Relaxed structures from a DFT study of these cases:
- Cl in place of one Ni atom 0.2 Å below the Al/Ni-terminated NiAl(110) surface
- Cl in place of one Ni atom 2.1 Å below the Al/Ni-terminated NiAl(110) surface
- Cl in place of one Ni atom 4.2 Å below the Al/Ni-terminated NiAl(110) surface

They can include metastable forms, forms that only their symmetry keeps from distorting, and reference structures, such as a clean host or a free molecule. Many lattices were held, and may come from another functional. Learned potentials proposed many of the starting structures, and made any amorphous part.

A slab (36 Al, 1 Cl and 35 Ni atoms), relaxed in rev-vdW-DF2 with the first 24 atoms held:
72
Lattice="8.6358 0 0 -2.8786 8.1419 0 0 0 23.7" pbc="T T F"
Ni 0 0 5.5
Al 6.237 0.678 5.5
Ni 3.838 1.357 5.5
Al 1.439 2.035 5.5
Ni -0.96 2.714 5.5
Al 5.277 3.392 5.5
Ni 2.879 4.071 5.5
Al 0.48 4.75 5.5
Ni -1.919 5.428 5.5
Al 4.318 6.106 5.5
Ni 1.919 6.785 5.5
Al -0.48 7.463 5.5
Al 4.318 0 7.535
Ni 1.919 0.678 7.535
Al -0.48 1.357 7.535
Ni 5.757 2.035 7.535
Al 3.358 2.714 7.535
Ni 0.959 3.392 7.535
Al -1.439 4.071 7.535
Ni 4.798 4.75 7.535
Al 2.399 5.428 7.535
Ni 0 6.106 7.535
Al -2.399 6.785 7.535
Ni 3.838 7.463 7.535
Ni 0.009 0 9.566
Al 6.244 0.678 9.565
Ni 3.845 1.355 9.558
Al 1.443 2.038 9.574
Ni -0.95 2.72 9.559
Al 5.279 3.393 9.563
Ni 2.877 4.075 9.564
Al 0.479 4.756 9.578
Ni 6.715 5.426 9.565
Al 4.32 6.11 9.563
Ni 1.92 6.785 9.558
Al -0.474 7.456 9.577
Al 4.321 0.001 11.598
Ni 1.931 0.669 11.599
Al -0.467 1.349 11.602
Ni 5.761 2.034 11.586
Al 3.358 2.711 11.592
Ni 0.952 3.407 11.621
Al -1.439 4.08 11.6
Ni 4.8 4.757 11.591
Al 2.394 5.43 11.599
Al -2.391 6.789 11.608
Ni 3.85 7.465 11.6
Ni 0.006 6.104 11.661
Al 6.254 0.694 13.611
Ni 3.811 1.343 13.629
Al 1.433 2.026 13.62
Ni -0.952 2.724 13.59
Al 5.268 3.381 13.604
Ni 2.872 4.063 13.606
Ni 6.71 5.439 13.647
Al 4.299 6.091 13.618
Ni 1.918 6.796 13.626
Al 0.47 4.793 13.74
Al -0.48 7.443 13.685
Ni -2.863 8.109 13.683
Ni 5.748 2.054 15.545
Ni 4.848 4.722 15.547
Ni 1.945 0.766 15.585
Ni 0.977 3.332 15.557
Ni 3.786 7.446 15.556
Al 4.37 0.051 15.67
Al 8.111 1.366 15.737
Al -1.419 4.024 15.696
Al 2.427 5.383 15.718
Al 6.135 6.75 15.745
Al 3.375 2.748 15.774
Cl -0.968 7.317 17.349

A slab (36 Al, 1 Cl and 35 Ni atoms), relaxed in rev-vdW-DF2 with the first 24 atoms held:
72
Lattice="8.6358 0 0 -2.8786 8.1419 0 0 0 23.7" pbc="T T F"
Ni 0 0 5.5
Al 6.237 0.678 5.5
Ni 3.838 1.357 5.5
Al 1.439 2.035 5.5
Ni -0.96 2.714 5.5
Al 5.277 3.392 5.5
Ni 2.879 4.071 5.5
Al 0.48 4.75 5.5
Ni -1.919 5.428 5.5
Al 4.318 6.106 5.5
Ni 1.919 6.785 5.5
Al -0.48 7.463 5.5
Al 4.318 0 7.535
Ni 1.919 0.678 7.535
Al -0.48 1.357 7.535
Ni 5.757 2.035 7.535
Al 3.358 2.714 7.535
Ni 0.959 3.392 7.535
Al -1.439 4.071 7.535
Ni 4.798 4.75 7.535
Al 2.399 5.428 7.535
Ni 0 6.106 7.535
Al -2.399 6.785 7.535
Ni 3.838 7.463 7.535
Al 6.238 0.681 9.565
Ni 3.834 1.352 9.557
Al 1.439 2.03 9.57
Ni 7.672 2.717 9.56
Al 5.274 3.394 9.567
Ni 2.873 4.07 9.562
Al 0.477 4.759 9.573
Ni -1.916 5.431 9.558
Al 4.319 6.103 9.566
Ni 1.925 6.79 9.563
Al -0.477 7.459 9.574
Ni -2.877 8.136 9.563
Ni 1.932 0.656 11.612
Al -0.478 1.361 11.594
Ni 5.762 2.042 11.597
Al 3.351 2.717 11.594
Ni 0.95 3.401 11.582
Al -1.439 4.075 11.598
Ni 4.793 4.746 11.609
Al 2.396 5.424 11.601
Ni -0.003 6.118 11.646
Al -2.395 6.78 11.602
Ni 3.837 7.459 11.593
Al 1.443 8.139 11.601
Ni 0.001 0.005 13.603
Al 6.246 0.688 13.618
Ni 3.835 1.353 13.599
Al 1.446 2.034 13.589
Ni -0.94 2.737 13.642
Al 5.259 3.384 13.622
Al 0.481 4.763 13.649
Ni 6.718 5.412 13.644
Al 4.329 6.118 13.621
Ni 1.922 6.776 13.635
Ni 2.867 4.087 13.66
Al -0.468 7.416 13.739
Ni 1.897 0.749 15.542
Ni 0.997 3.29 15.536
Ni 5.773 2.046 15.556
Ni 4.85 4.772 15.575
Ni 3.769 7.466 15.563
Al 4.298 0.053 15.699
Al 7.174 4.055 15.706
Al 2.454 5.435 15.717
Al 6.2 6.842 15.709
Al 8.133 1.323 15.767
Al 3.405 2.717 15.768
Cl 0.493 4.894 17.197

A slab (36 Al, 1 Cl and 35 Ni atoms), relaxed in rev-vdW-DF2 with the first 24 atoms held:
72
Lattice="8.6358 0 0 -2.8786 8.1419 0 0 0 23.7" pbc="T T F"
Ni 0 0 5.5
Al 6.237 0.678 5.5
Ni 3.838 1.357 5.5
Al 1.439 2.035 5.5
Ni -0.96 2.714 5.5
Al 5.277 3.392 5.5
Ni 2.879 4.071 5.5
Al 0.48 4.75 5.5
Ni -1.919 5.428 5.5
Al 4.318 6.106 5.5
Ni 1.919 6.785 5.5
Al -0.48 7.463 5.5
Al 4.318 0 7.535
Ni 1.919 0.678 7.535
Al -0.48 1.357 7.535
Ni 5.757 2.035 7.535
Al 3.358 2.714 7.535
Ni 0.959 3.392 7.535
Al -1.439 4.071 7.535
Ni 4.798 4.75 7.535
Al 2.399 5.428 7.535
Ni 0 6.106 7.535
Al -2.399 6.785 7.535
Ni 3.838 7.463 7.535
Ni 3.832 1.355 9.534
Ni 1.925 6.786 9.534
Ni 0 0 9.579
Al 6.236 0.68 9.577
Al 1.437 2.028 9.56
Ni -0.952 2.713 9.584
Al 5.282 3.386 9.563
Ni 2.879 4.071 9.58
Al 0.475 4.756 9.563
Ni 6.709 5.429 9.584
Al 4.321 6.114 9.561
Al -0.479 7.462 9.577
Al 4.318 0 11.569
Ni 1.939 0.707 11.626
Al 8.132 1.338 11.609
Ni 5.722 2.042 11.634
Al 3.36 2.723 11.585
Ni 0.915 3.371 11.573
Al -1.439 4.071 11.61
Ni 4.842 4.771 11.573
Al 2.398 5.419 11.585
Ni 0.035 6.099 11.634
Al -2.375 6.803 11.609
Ni 3.819 7.435 11.626
Ni 0 0 13.643
Ni 3.871 1.285 13.579
Al 1.426 1.982 13.647
Al 4.331 6.16 13.647
Ni 1.886 6.858 13.578
Al 6.25 0.683 13.678
Ni -0.887 2.706 13.65
Al 5.358 3.369 13.654
Al 0.399 4.773 13.654
Ni 6.645 5.436 13.65
Al -0.493 7.458 13.678
Cl 2.878 4.071 14.213
Ni 1.928 0.728 15.608
Ni 5.732 2.064 15.608
Ni 0.026 6.078 15.608
Ni 3.83 7.414 15.608
Al 4.318 0 15.732
Ni 0.924 3.366 15.691
Ni 4.834 4.776 15.691
Al 8.13 1.335 15.79
Al -1.439 4.071 15.783
Al -2.372 6.807 15.79
Al 3.407 2.598 16.25
Al 2.352 5.544 16.25

A slab (36 Al, 1 Cl and 35 Ni atoms), relaxed in rev-vdW-DF2 with the first 24 atoms held:
72
Lattice="8.6358 0 0 -2.8786 8.1419 0 0 0 23.7" pbc="T T F"
Ni 0 0 5.5
Al 6.237 0.678 5.5
Ni 3.838 1.357 5.5
Al 1.439 2.035 5.5
Ni -0.96 2.714 5.5
Al 5.277 3.392 5.5
Ni 2.879 4.071 5.5
Al 0.48 4.75 5.5
Ni -1.919 5.428 5.5
Al 4.318 6.106 5.5
Ni 1.919 6.785 5.5
Al -0.48 7.463 5.5
Al 4.318 0 7.535
Ni 1.919 0.678 7.535
Al -0.48 1.357 7.535
Ni 5.757 2.035 7.535
Al 3.358 2.714 7.535
Ni 0.959 3.392 7.535
Al -1.439 4.071 7.535
Ni 4.798 4.75 7.535
Al 2.399 5.428 7.535
Ni 0 6.106 7.535
Al -2.399 6.785 7.535
Ni 3.838 7.463 7.535
Al 5.295 3.358 9.511
Ni 2.81 4.04 9.514
Ni -1.85 5.459 9.512
Al 4.3 6.14 9.512
Al 6.237 0.678 9.586
Ni 3.853 1.398 9.598
Al 1.412 2.014 9.578
Ni 7.642 2.734 9.607
Al 0.48 4.75 9.582
Ni 1.954 6.765 9.607
Al -0.451 7.484 9.579
Ni 5.743 8.1 9.597
Ni 1.921 0.68 11.64
Al -0.46 1.367 11.634
Al 3.34 2.641 11.647
Ni 1.063 3.389 11.646
Al -1.33 4.033 11.648
Cl 4.808 4.752 11.639
Al 2.294 5.465 11.648
Ni -0.1 6.11 11.647
Al -2.378 6.861 11.647
Al 1.421 8.131 11.635
Ni 5.793 1.956 11.669
Ni 3.804 7.541 11.669
Ni 3.85 1.378 13.659
Al 1.424 2.024 13.707
Ni 7.667 2.721 13.653
Al 0.482 4.75 13.711
Ni 1.931 6.778 13.654
Al -0.461 7.476 13.707
Ni 5.748 8.122 13.659
Al 6.239 0.679 13.752
Al 5.311 3.324 13.826
Ni 2.839 4.052 13.751
Ni -1.876 5.447 13.754
Al 4.288 6.175 13.826
Ni 1.92 0.679 15.631
Ni 4.8 4.75 15.626
Ni 5.775 1.982 15.741
Ni 0.945 3.393 15.651
Ni 0.019 6.106 15.651
Ni 3.822 7.518 15.741
Al 3.36 2.709 15.85
Al -2.397 6.791 15.85
Al -0.461 1.363 15.855
Al -1.438 4.067 15.863
Al 2.401 5.432 15.864
Al 1.422 8.136 15.857
